Relaxed crystal structures

Co3PdH (Pm-3m), relaxed in r2SCAN:
{"group": "Pm-3m", "cell": {"a": 3.668}, "sites": [["Co", "3c", 0, 0.5, 0.5], ["Pd", "1a", 0, 0, 0], ["H", "1b", 0.5, 0.5, 0.5]]}

Co3PdH (Pm-3m), relaxed in PBE:
{"group": "Pm-3m", "cell": {"a": 3.689}, "sites": [["Co", "3c", 0, 0.5, 0.5], ["Pd", "1a", 0, 0, 0], ["H", "1b", 0.5, 0.5, 0.5]]}

Co3AgN (Pm-3m), relaxed in r2SCAN:
{"group": "Pm-3m", "cell": {"a": 3.819}, "sites": [["Co", "3c", 0, 0.5, 0.5], ["Ag", "1a", 0, 0, 0], ["N", "1b", 0.5, 0.5, 0.5]]}
